Relaxed structures from a DFT study of the gas-phase abstraction Zn(C2H5)2 + OH → Zn(CH3CH)(C2H5) + H2O

They can include metastable forms and fragments. Learned potentials proposed many of the starting structures.

The reactants' complex (4 C, 11 H, 1 O and 1 Zn atoms, doublet), relaxed in ωB97X-D3(BJ):
17
pbc="F F F"
Zn 0.599 0.641 1.132
C -1.708 0.117 0.237
H -1.702 0.633 -0.729
H -2.145 0.653 1.087
C -1.613 -1.372 0.289
H -0.887 -1.766 -0.442
H -1.336 -1.717 1.297
H -2.591 -1.832 0.042
C 1.5 1.139 -0.524
H 2.56 1.337 -0.288
H 1.083 2.105 -0.859
C 1.4 0.104 -1.653
H 1.835 -0.867 -1.362
H 1.93 0.434 -2.564
H 0.354 -0.087 -1.943
O 0.036 0.197 2.787
H 0.686 0.281 3.491
